Relaxed surfaces of Zr2Ir3In2 (R-3m)

Miller indices refer to the conventional cell with roughly a = 4.6 Å, c = 22.0 Å. A slab's termination, or an adsorbate's site, needn't be the most stable one. Unless it was free, the lattice is the bulk crystal's, which may come from another functional.

A (0001) slab (4 In, 6 Ir and 4 Zr atoms), relaxed in r2SCAN:
14
Lattice="4.6106 0 0 -2.3053 3.9929 0 0 0 27.9191" pbc="T T F"
In 0 0 7.537
Ir 2.305 1.331 8.708
Zr 0 2.662 9.195
Ir 0 0 10.359
Zr 2.305 1.331 11.367
Ir 0 2.662 11.994
In 0 0 13.165
In 0 2.662 14.754
Ir 0 0 15.925
Zr 2.305 1.331 16.552
Ir 0 2.662 17.56
Zr 0 0 18.724
Ir 2.305 1.331 19.211
In 0 2.662 20.382
